Relaxed structures from a DFT study of the L12 Al3Sc(111) / MnP-type NiSi(010) junction

They can include metastable forms and reference structures, such as a clean host or a free molecule. Learned potentials proposed many of the starting structures, and made any amorphous part.

The stack (30 Al, 28 Ni, 10 Sc and 28 Si atoms), relaxed in r2SCAN under constraints:
96
Lattice="5.6747 0 0 0 10.116 0 0 0 35" pbc="T T F"
Al 1.419 0.837 6.5
Al 4.256 0.837 6.5
Sc 0 3.366 6.5
Al 2.837 3.366 6.5
Al 1.419 5.895 6.5
Al 4.256 5.895 6.5
Al 0 8.424 6.5
Sc 2.837 8.424 6.5
Al 0 1.681 8.863
Sc 2.837 1.681 8.863
Al 1.419 4.21 8.863
Al 4.256 4.21 8.863
Sc 0 6.739 8.863
Al 2.837 6.739 8.863
Al 1.419 9.268 8.863
Al 4.256 9.268 8.863
Al 1.414 2.529 11.215
Al 4.258 2.528 11.217
Al 0.002 5.066 11.24
Al 1.418 7.579 11.248
Al 4.259 7.578 11.246
Al 2.837 10.114 11.233
Sc 2.842 5.063 11.265
Sc 5.672 10.098 11.264
Al 1.401 0.831 13.567
Al 4.291 0.822 13.598
Al 2.829 3.385 13.552
Sc 5.661 3.362 13.597
Al 1.401 5.909 13.642
Sc 2.855 8.436 13.623
Al 4.265 5.907 13.686
Al 0.006 8.403 13.665
Sc 2.832 1.716 15.764
Al 1.44 4.16 15.913
Al 2.831 6.745 15.981
Al 1.466 9.289 15.986
Al 0.005 1.783 16.146
Al 4.191 4.25 16.055
Sc 0.019 6.77 16.131
Al 4.19 9.374 16.157
Ni 2.292 5.168 17.948
Ni 2.348 0.073 18.067
Si 3.911 1.735 18.131
Ni 1.693 2.62 18.056
Si 0.129 4.301 18.115
Ni 1.776 7.676 18.123
Si 0.149 9.213 18.131
Si 3.898 6.83 18.221
Ni 4.569 0.181 19.739
Si 1.083 1.04 19.674
Ni 5.212 2.71 19.741
Si 2.96 3.62 19.664
Si 1.114 6.076 19.684
Si 3.022 8.657 19.716
Ni 4.523 5.228 19.786
Ni 5.264 7.734 19.812
Ni 2.389 0.096 21.387
Si 3.919 1.759 21.386
Ni 1.713 2.615 21.363
Si 0.181 4.283 21.404
Ni 2.376 5.135 21.421
Si 3.907 6.806 21.416
Ni 1.721 7.673 21.386
Si 0.191 9.357 21.405
Ni 4.552 0.173 23.063
Si 1.095 1.042 23.05
Ni 5.217 2.694 23.05
Si 3.002 3.553 23.05
Ni 4.547 5.222 23.063
Si 1.082 6.097 23.061
Ni 5.22 7.758 23.051
Si 3.004 8.629 23.051
Ni 2.384 0.088 24.717
Si 3.928 1.746 24.717
Ni 1.713 2.617 24.717
Si 0.169 4.275 24.717
Ni 2.384 5.146 24.717
Si 3.928 6.804 24.717
Ni 1.713 7.675 24.717
Si 0.169 9.333 24.717
Ni 4.55 0.163 26.383
Si 1.09 1.035 26.383
Ni 5.221 2.692 26.383
Si 3.006 3.564 26.383
Ni 4.55 5.221 26.383
Si 1.09 6.093 26.383
Ni 5.221 7.75 26.383
Si 3.006 8.622 26.383
Ni 2.384 0.088 28.048
Si 3.928 1.746 28.048
Ni 1.713 2.617 28.048
Si 0.169 4.275 28.048
Ni 2.384 5.146 28.048
Si 3.928 6.804 28.048
Ni 1.713 7.675 28.048
Si 0.169 9.333 28.048

The stack (30 Al, 28 Ni, 10 Sc and 28 Si atoms), relaxed in r2SCAN under constraints:
96
Lattice="5.6747 0 0 0 10.116 0 0 0 35" pbc="T T F"
Al 1.419 0.837 6.5
Al 4.256 0.837 6.5
Sc 0 3.366 6.5
Al 2.837 3.366 6.5
Al 1.419 5.895 6.5
Al 4.256 5.895 6.5
Al 0 8.424 6.5
Sc 2.837 8.424 6.5
Al 0 1.681 8.863
Sc 2.837 1.681 8.863
Al 1.419 4.21 8.863
Al 4.256 4.21 8.863
Sc 0 6.739 8.863
Al 2.837 6.739 8.863
Al 1.419 9.268 8.863
Al 4.256 9.268 8.863
Al 2.84 0.004 11.237
Al 1.421 2.519 11.229
Al 4.25 2.518 11.238
Al 5.673 5.06 11.217
Al 1.417 7.593 11.228
Al 4.252 7.596 11.219
Sc 0.003 0.004 11.281
Sc 2.835 5.051 11.264
Al 2.837 3.334 13.622
Sc 0.007 3.378 13.561
Al 1.426 5.895 13.598
Al 4.251 5.91 13.578
Sc 2.838 8.428 13.606
Al 0.004 8.46 13.604
Al 4.268 0.836 13.685
Al 1.464 0.86 13.652
Sc 5.648 6.803 15.839
Al 0.132 1.678 15.94
Al 4.217 4.259 15.861
Al 2.783 6.667 15.992
Sc 2.964 1.704 16.142
Al 1.309 4.295 16.067
Al 4.195 9.149 16.119
Al 1.337 9.367 16.088
Ni 4.954 2.932 17.78
Ni 2.949 4.447 17.987
Si 5.17 5.298 18.013
Si 1.493 7.776 18.027
Ni 2.911 9.544 18.131
Si 4.851 0.591 18.165
Si 1.502 2.711 18.165
Ni 3.673 7.002 18.173
Si 2.342 0.99 19.628
Ni 0.121 6.894 19.637
Ni 0.731 9.457 19.623
Ni 0.766 4.352 19.683
Si 2.324 5.977 19.668
Si 4.259 8.596 19.674
Si 4.149 3.492 19.789
Ni 0.107 1.858 19.877
Si 5.163 5.33 21.341
Ni 3.607 6.991 21.317
Si 1.38 7.87 21.303
Si 5.161 0.232 21.364
Ni 3.601 1.911 21.37
Si 1.435 2.812 21.418
Ni 2.937 4.481 21.448
Ni 2.937 9.513 21.357
Si 2.312 0.967 23.029
Ni 0.097 1.839 23.021
Si 4.258 3.51 23.043
Ni 0.784 4.396 23.042
Si 2.313 6.083 23.018
Ni 0.106 6.912 23.001
Si 4.225 8.557 23.014
Ni 0.772 9.422 23.031
Si 5.155 0.272 24.684
Ni 3.611 1.929 24.684
Si 1.396 2.801 24.684
Ni 2.94 4.458 24.684
Si 5.155 5.33 24.684
Ni 3.611 6.987 24.684
Si 1.396 7.859 24.684
Ni 2.94 9.516 24.684
Si 2.318 0.983 26.349
Ni 0.103 1.854 26.349
Si 4.234 3.512 26.349
Ni 0.774 4.383 26.349
Si 2.318 6.041 26.349
Ni 0.103 6.912 26.349
Si 4.234 8.57 26.349
Ni 0.774 9.441 26.349
Si 5.155 0.272 28.015
Ni 3.611 1.929 28.015
Si 1.396 2.801 28.015
Ni 2.94 4.458 28.015
Si 5.155 5.33 28.015
Ni 3.611 6.987 28.015
Si 1.396 7.859 28.015
Ni 2.94 9.516 28.015

The stack (30 Al, 28 Ni, 10 Sc and 28 Si atoms), relaxed in r2SCAN under constraints:
96
Lattice="5.6747 0 0 0 10.116 0 0 0 35" pbc="T T F"
Al 1.419 0.837 6.5
Al 4.256 0.837 6.5
Sc 0 3.366 6.5
Al 2.837 3.366 6.5
Al 1.419 5.895 6.5
Al 4.256 5.895 6.5
Al 0 8.424 6.5
Sc 2.837 8.424 6.5
Al 0 1.681 8.863
Sc 2.837 1.681 8.863
Al 1.419 4.21 8.863
Al 4.256 4.21 8.863
Sc 0 6.739 8.863
Al 2.837 6.739 8.863
Al 1.419 9.268 8.863
Al 4.256 9.268 8.863
Al 2.836 0.004 11.23
Al 1.42 2.531 11.224
Al 4.259 2.533 11.222
Al 5.674 5.07 11.241
Al 1.418 7.582 11.234
Al 4.254 7.584 11.232
Sc 2.836 5.055 11.276
Sc 5.674 10.114 11.262
Al 1.401 0.842 13.61
Al 4.249 0.847 13.604
Sc 0.019 3.383 13.605
Al 2.847 3.383 13.605
Al 1.43 5.909 13.638
Al 4.247 5.887 13.639
Sc 2.823 8.423 13.619
Al 5.666 8.418 13.59
Sc 2.805 1.734 15.883
Sc 5.657 6.785 15.926
Al 4.233 9.285 15.915
Al 5.662 1.619 15.981
Al 4.322 4.11 16.043
Al 1.505 4.342 16.149
Al 2.796 6.859 16.131
Al 1.416 9.384 16.072
Ni 5.335 9.49 18.028
Si 3.144 0.215 18.084
Ni 4.649 1.929 18.149
Si 1.149 2.703 18.061
Ni 5.396 4.484 18.147
Si 3.225 5.277 18.114
Si 1.166 7.775 18.158
Ni 4.619 7.01 18.275
Si 0.28 0.925 19.698
Ni 2.506 1.818 19.681
Si 4.059 3.487 19.718
Ni 1.858 4.336 19.714
Si 4.029 8.613 19.739
Ni 1.819 9.4 19.719
Si 0.325 5.995 19.75
Ni 2.508 6.885 19.796
Si 3.114 0.255 21.387
Ni 4.676 1.904 21.371
Si 1.225 2.764 21.361
Ni 5.349 4.421 21.404
Si 3.134 5.277 21.398
Ni 4.665 6.969 21.361
Si 1.191 7.847 21.405
Ni 5.334 9.508 21.432
Ni 2.501 1.824 23.046
Si 0.28 6.016 23.041
Ni 2.499 6.881 23.036
Si 0.29 0.977 23.052
Si 4.044 3.48 23.052
Ni 1.829 4.351 23.059
Si 4.034 8.539 23.055
Ni 1.825 9.421 23.065
Si 3.125 0.248 24.711
Ni 4.669 1.905 24.711
Si 1.209 2.777 24.711
Ni 5.34 4.434 24.711
Si 3.125 5.306 24.711
Ni 4.669 6.963 24.711
Si 1.209 7.835 24.711
Ni 5.34 9.492 24.711
Si 0.287 0.959 26.377
Ni 2.502 1.83 26.377
Si 4.046 3.488 26.377
Ni 1.831 4.359 26.377
Si 0.287 6.017 26.377
Ni 2.502 6.888 26.377
Si 4.046 8.546 26.377
Ni 1.831 9.417 26.377
Si 3.125 0.248 28.042
Ni 4.669 1.905 28.042
Si 1.209 2.777 28.042
Ni 5.34 4.434 28.042
Si 3.125 5.306 28.042
Ni 4.669 6.963 28.042
Si 1.209 7.835 28.042
Ni 5.34 9.492 28.042

The stack (30 Al, 28 Ni, 10 Sc and 28 Si atoms), relaxed in r2SCAN under constraints:
96
Lattice="5.6747 0 0 0 10.116 0 0 0 35" pbc="T T F"
Al 1.419 0.837 6.5
Al 4.256 0.837 6.5
Sc 0 3.366 6.5
Al 2.837 3.366 6.5
Al 1.419 5.895 6.5
Al 4.256 5.895 6.5
Al 0 8.424 6.5
Sc 2.837 8.424 6.5
Al 0 1.681 8.863
Sc 2.837 1.681 8.863
Al 1.419 4.21 8.863
Al 4.256 4.21 8.863
Sc 0 6.739 8.863
Al 2.837 6.739 8.863
Al 1.419 9.268 8.863
Al 4.256 9.268 8.863
Al 2.836 0.01 11.216
Al 1.425 2.535 11.232
Al 4.261 2.534 11.235
Al 0.002 5.061 11.246
Al 1.412 7.577 11.225
Al 4.259 7.574 11.225
Sc 2.839 5.061 11.282
Sc 5.673 10.106 11.262
Al 4.269 0.841 13.608
Al 1.43 0.864 13.572
Sc 0.029 3.379 13.64
Al 2.861 3.39 13.624
Al 1.409 5.916 13.643
Sc 2.825 8.433 13.552
Al 5.661 8.411 13.617
Al 4.248 5.893 13.682
Sc 2.819 1.712 15.92
Al 4.279 9.244 15.944
Al 1.421 9.315 15.851
Al 5.653 1.606 15.977
Sc 5.652 6.726 16.032
Al 2.794 6.929 16.042
Al 1.568 4.384 16.135
Al 4.354 4.056 16.172
Ni 1.219 0.567 17.818
Ni 4.304 7.839 18.035
Si 3.452 0.143 18.133
Si 1.225 2.861 18.057
Si 3.466 5.677 18.116
Si 0.903 8.365 18.144
Ni 4.718 2.037 18.202
Ni 5.472 4.596 18.199
Si 0.204 6.362 19.523
Ni 1.901 4.616 19.614
Ni 2.568 1.968 19.682
Si 4.041 3.673 19.674
Ni 2.411 7.125 19.687
Si 0.28 1.066 19.841
Ni 1.869 9.586 19.917
Si 4.012 8.761 20.003
Si 1.265 3.019 21.302
Ni 5.347 4.672 21.31
Si 3.103 5.516 21.335
Ni 4.702 2.154 21.42
Ni 4.685 7.135 21.438
Si 1.2 7.994 21.429
Si 3.164 0.5 21.478
Ni 5.372 9.701 21.548
Si 4.092 3.741 23.033
Ni 1.864 4.558 23.038
Si 0.335 1.224 23.079
Ni 2.532 2.076 23.066
Si 0.31 6.19 23.071
Ni 2.519 7.063 23.071
Si 4.024 8.735 23.11
Ni 1.835 9.63 23.098
Si 3.146 0.461 24.728
Ni 4.69 2.118 24.728
Si 1.23 2.99 24.728
Ni 5.361 4.647 24.728
Si 3.146 5.519 24.728
Ni 4.69 7.176 24.728
Si 1.23 8.048 24.728
Ni 5.361 9.705 24.728
Si 0.309 1.172 26.394
Ni 2.524 2.044 26.394
Si 4.067 3.701 26.394
Ni 1.852 4.573 26.394
Si 0.309 6.23 26.394
Ni 2.524 7.102 26.394
Si 4.067 8.759 26.394
Ni 1.852 9.631 26.394
Si 3.146 0.461 28.059
Ni 4.69 2.118 28.059
Si 1.23 2.99 28.059
Ni 5.361 4.647 28.059
Si 3.146 5.519 28.059
Ni 4.69 7.176 28.059
Si 1.23 8.048 28.059
Ni 5.361 9.705 28.059

The stack (30 Al, 29 Ni, 10 Sc and 29 Si atoms), relaxed in r2SCAN under constraints:
98
Lattice="5.6747 0 0 0 10.116 0 0 0 35" pbc="T T F"
Al 1.419 0.837 6.5
Al 4.256 0.837 6.5
Sc 0 3.366 6.5
Al 2.837 3.366 6.5
Al 1.419 5.895 6.5
Al 4.256 5.895 6.5
Al 0 8.424 6.5
Sc 2.837 8.424 6.5
Al 0 1.681 8.863
Sc 2.837 1.681 8.863
Al 1.419 4.21 8.863
Al 4.256 4.21 8.863
Sc 0 6.739 8.863
Al 2.837 6.739 8.863
Al 1.419 9.268 8.863
Al 4.256 9.268 8.863
Al 2.832 0.009 11.224
Al 1.427 2.532 11.238
Al 4.264 2.539 11.228
Al 0.007 5.068 11.248
Al 1.412 7.576 11.22
Al 4.261 7.575 11.234
Sc 2.846 5.06 11.289
Sc 5.671 10.11 11.251
Al 1.397 0.844 13.593
Al 4.244 0.855 13.593
Sc 0.03 3.369 13.633
Al 2.861 3.365 13.615
Al 1.423 5.899 13.638
Sc 2.798 8.426 13.563
Al 5.651 8.403 13.598
Al 4.257 5.891 13.702
Al 4.243 9.361 15.82
Al 1.414 9.301 15.894
Al 5.611 1.629 16.001
Sc 2.768 1.727 15.966
Al 1.469 4.207 16.01
Al 4.373 4.16 16.086
Sc 0.098 6.748 16.072
Al 2.937 6.928 16.072
Ni 0.919 0.329 17.913
Ni 2.986 3.727 17.933
Ni 4.691 8.468 17.923
Si 1.739 5.666 18.109
Si 3.194 0.04 18.178
Si 1.053 2.643 18.192
Ni 4.586 1.892 18.343
Si 1.149 8.075 18.285
Ni 5.38 4.512 18.363
Si 4.076 6.367 18.41
Ni 2.431 1.715 19.851
Si 0.143 0.852 20.02
Si 3.991 3.44 19.998
Ni 2.283 6.819 20.041
Si 3.907 8.456 20.034
Ni 1.699 4.214 20.051
Ni 1.746 9.351 20.086
Si 0.124 5.828 20.199
Si 1.137 2.625 21.626
Si 3.005 0.198 21.676
Ni 4.562 1.825 21.666
Si 2.998 5.184 21.661
Ni 4.493 6.882 21.736
Si 1.035 7.773 21.678
Ni 5.195 9.429 21.699
Ni 5.229 4.287 21.768
Ni 1.706 4.243 23.347
Ni 2.351 6.783 23.336
Ni 1.689 9.328 23.35
Si 0.156 0.882 23.353
Ni 2.372 1.724 23.352
Si 3.896 3.377 23.372
Si 0.166 5.923 23.36
Si 3.887 8.469 23.356
Si 2.989 0.153 25.01
Ni 4.532 1.81 25.01
Si 1.073 2.682 25.01
Ni 5.204 4.339 25.01
Si 2.989 5.211 25.01
Ni 4.532 6.868 25.01
Si 1.073 7.74 25.01
Ni 5.204 9.397 25.01
Si 0.151 0.864 26.675
Ni 2.366 1.736 26.675
Si 3.91 3.393 26.675
Ni 1.695 4.265 26.675
Si 0.151 5.922 26.675
Ni 2.366 6.794 26.675
Si 3.91 8.451 26.675
Ni 1.695 9.323 26.675
Si 2.989 0.153 28.341
Ni 4.532 1.81 28.341
Si 1.073 2.682 28.341
Ni 5.204 4.339 28.341
Si 2.989 5.211 28.341
Ni 4.532 6.868 28.341
Si 1.073 7.74 28.341
Ni 5.204 9.397 28.341

The stack (30 Al, 29 Ni, 10 Sc and 29 Si atoms), relaxed in r2SCAN under constraints:
98
Lattice="5.6747 0 0 0 10.116 0 0 0 35" pbc="T T F"
Al 1.419 0.837 6.5
Al 4.256 0.837 6.5
Sc 0 3.366 6.5
Al 2.837 3.366 6.5
Al 1.419 5.895 6.5
Al 4.256 5.895 6.5
Al 0 8.424 6.5
Sc 2.837 8.424 6.5
Al 0 1.681 8.863
Sc 2.837 1.681 8.863
Al 1.419 4.21 8.863
Al 4.256 4.21 8.863
Sc 0 6.739 8.863
Al 2.837 6.739 8.863
Al 1.419 9.268 8.863
Al 4.256 9.268 8.863
Al 2.838 0.007 11.227
Al 1.423 2.527 11.237
Al 4.259 2.531 11.239
Al 0.002 5.058 11.235
Al 1.412 7.578 11.224
Al 4.255 7.585 11.22
Sc 0.003 0.002 11.264
Sc 2.836 5.051 11.28
Al 1.447 0.855 13.616
Al 4.252 0.861 13.607
Sc 0.023 3.377 13.615
Al 2.85 3.361 13.632
Al 1.424 5.889 13.636
Al 4.269 5.907 13.608
Sc 2.813 8.411 13.581
Al 5.666 8.444 13.583
Al 4.179 9.309 15.833
Al 0.029 1.574 15.898
Sc 0.004 6.833 15.929
Sc 2.878 1.737 16.043
Al 4.223 4.28 15.958
Al 2.831 6.695 15.991
Al 1.466 9.292 16.011
Al 1.355 4.285 16.204
Ni 5.186 2.954 17.809
Ni 1.026 0.579 17.925
Si 5.332 8.702 17.933
Si 5.368 5.227 18.144
Si 1.685 7.485 18.145
Ni 3.123 4.334 18.205
Si 4.484 0.905 18.281
Ni 3.833 6.871 18.306
Ni 3.089 9.315 18.273
Si 1.711 2.665 18.4
Si 2.418 0.697 19.932
Si 4.301 3.352 19.949
Ni 0.89 4.215 19.892
Si 2.485 5.839 19.899
Ni 0.257 6.705 19.884
Ni 0.845 9.156 19.909
Ni 0.198 1.703 20.026
Si 4.263 8.354 20.089
Si 5.268 0.069 21.578
Ni 3.701 1.745 21.561
Si 1.516 2.642 21.612
Ni 3.056 4.296 21.648
Si 5.282 5.134 21.585
Ni 3.705 6.775 21.645
Si 1.485 7.656 21.599
Ni 3.01 9.319 21.695
Si 2.414 0.816 23.271
Ni 0.204 1.656 23.261
Si 4.342 3.313 23.277
Ni 0.876 4.186 23.283
Si 2.401 5.854 23.3
Ni 0.201 6.708 23.263
Si 4.356 8.379 23.299
Ni 0.873 9.245 23.283
Si 5.254 0.081 24.938
Ni 3.71 1.738 24.938
Si 1.495 2.61 24.938
Ni 3.039 4.267 24.938
Si 5.254 5.139 24.938
Ni 3.71 6.796 24.938
Si 1.495 7.668 24.938
Ni 3.039 9.325 24.938
Si 2.416 0.792 26.604
Ni 0.201 1.663 26.604
Si 4.332 3.321 26.604
Ni 0.873 4.192 26.604
Si 2.416 5.85 26.604
Ni 0.201 6.721 26.604
Si 4.332 8.379 26.604
Ni 0.873 9.25 26.604
Si 5.254 0.081 28.269
Ni 3.71 1.738 28.269
Si 1.495 2.61 28.269
Ni 3.039 4.267 28.269
Si 5.254 5.139 28.269
Ni 3.71 6.796 28.269
Si 1.495 7.668 28.269
Ni 3.039 9.325 28.269

One of the parted halves (30 Al and 10 Sc atoms), relaxed in r2SCAN with the first 16 atoms held:
40
Lattice="5.6747 0 0 0 10.116 0 0 0 35" pbc="T T F"
Al 1.419 0.837 6.5
Al 4.256 0.837 6.5
Sc 0 3.366 6.5
Al 2.837 3.366 6.5
Al 1.419 5.895 6.5
Al 4.256 5.895 6.5
Al 0 8.424 6.5
Sc 2.837 8.424 6.5
Al 0 1.681 8.863
Sc 2.837 1.681 8.863
Al 1.419 4.21 8.863
Al 4.256 4.21 8.863
Sc 0 6.739 8.863
Al 2.837 6.739 8.863
Al 1.419 9.268 8.863
Al 4.256 9.268 8.863
Sc 0.001 -0.001 11.25
Al 2.838 0.004 11.237
Al 1.423 2.526 11.236
Al 4.253 2.526 11.236
Al 0.001 5.062 11.237
Al 1.415 7.584 11.236
Al 4.261 7.584 11.236
Sc 2.838 5.057 11.25
Al 1.401 0.833 13.644
Al 4.277 0.833 13.642
Sc 0.002 3.374 13.58
Al 2.839 3.404 13.642
Al 1.439 5.89 13.642
Al 4.239 5.891 13.645
Sc 2.838 8.432 13.58
Al 0.001 8.462 13.642
Sc 2.839 1.704 15.933
Sc 0.002 6.762 15.933
Al 0.001 1.658 16.078
Al 1.436 4.246 16.099
Al 4.242 4.247 16.093
Al 2.84 6.715 16.078
Al 1.405 9.306 16.094
Al 4.274 9.304 16.098

One of the parted halves (28 Ni and 28 Si atoms), relaxed in r2SCAN with the first 24 atoms held:
56
Lattice="5.6747 0 0 0 10.116 0 0 0 35" pbc="T T F"
Ni 2.384 0.088 24.717
Si 3.928 1.746 24.717
Ni 1.713 2.617 24.717
Si 0.169 4.275 24.717
Ni 2.384 5.146 24.717
Si 3.928 6.804 24.717
Ni 1.713 7.675 24.717
Si 0.169 9.333 24.717
Ni 4.55 0.163 26.383
Si 1.09 1.035 26.383
Ni 5.221 2.692 26.383
Si 3.006 3.564 26.383
Ni 4.55 5.221 26.383
Si 1.09 6.093 26.383
Ni 5.221 7.75 26.383
Si 3.006 8.622 26.383
Ni 2.384 0.088 28.048
Si 3.928 1.746 28.048
Ni 1.713 2.617 28.048
Si 0.169 4.275 28.048
Ni 2.384 5.146 28.048
Si 3.928 6.804 28.048
Ni 1.713 7.675 28.048
Si 0.169 9.333 28.048
Si 3.833 1.767 18.13
Si 0.268 4.295 18.138
Si 3.829 6.828 18.134
Si 0.266 9.357 18.134
Ni 2.376 0.067 18.235
Ni 1.723 2.593 18.235
Ni 2.375 5.125 18.238
Ni 1.721 7.655 18.236
Ni 4.564 0.164 19.733
Si 1.084 1.051 19.749
Ni 5.208 2.693 19.731
Si 3.014 3.578 19.748
Ni 4.562 5.222 19.73
Si 1.082 6.111 19.748
Ni 5.207 7.753 19.731
Si 3.013 8.639 19.75
Ni 2.387 0.089 21.433
Si 3.922 1.751 21.385
Ni 1.71 2.619 21.432
Si 0.174 4.279 21.384
Ni 2.386 5.147 21.43
Si 3.922 6.808 21.384
Ni 1.71 7.677 21.433
Si 0.176 9.337 21.385
Ni 4.553 0.174 23.054
Si 1.077 1.033 23.069
Ni 5.219 2.701 23.055
Si 3.019 3.563 23.069
Ni 4.552 5.232 23.054
Si 1.078 6.089 23.069
Ni 5.219 7.759 23.055
Si 3.02 8.62 23.069
